Computed properties of CuAl2SiN4 (P-6m2)

The formula and the starting structure were drawn at random, so another structure may well be more stable.

PBEsol: plane-wave DFT (GPAW), gave the structure
PET-MAD-S 1.6: machine-learned potential, relaxed for itself

Computing times, on virtual CPUs of a shared server
Method | k-points | One run
PBEsol (GPAW) | 14×14×4 | 4.3 min on 2 CPUs
PET-MAD-S 1.6 | n/a | under 1 s on 1 CPU
One run is the wall time to compute the 8-atom cell from scratch, at fixed geometry with those k-points, plus any analysis of its bands, orbitals and charges, which differs between methods.

The density of states is a broadened average over interpolated bands, and can be 20% or more from the value at the Fermi level itself.

Property | PBEsol | PET-MAD-S 1.6
Formation energy (eV/atom) | −0.632 | −0.722
Volume per atom (Å³) | 9.96 | 9.90
Bulk modulus (GPa) | n/a | 206
Density of states at E_F (states/eV per atom) | 0.18 | n/a
Shear modulus (GPa) | n/a | 88
Highest phonon at Γ (cm⁻¹) | 705 | 720

It has no band gap in PBEsol, and the states at the Fermi level are mainly Cu d and N p. In VASP, PBEsol gives a formation energy of −0.706 eV/atom.

At 0 K, PBEsol finds no imaginary vibration at the zone centre, though PET-MAD-S 1.6 finds it unstable, with imaginary vibration at the zone centre (down to 102i cm⁻¹).

The crystal is hexagonal (P-6m2). Its primitive cell in POSCAR format:
CuAl2SiN4
1.0
3.1753 0 0
-1.5876 2.7499 0
0 0 9.1279
N Al Si Cu
4 2 1 1
Direct
0.3333 0.6667 0.5
0.6667 0.3333 0.2182
0 0 0
0.6667 0.3333 0.7818
0.3333 0.6667 0.279
0.3333 0.6667 0.721
0.6667 0.3333 0
0.6667 0.3333 0.5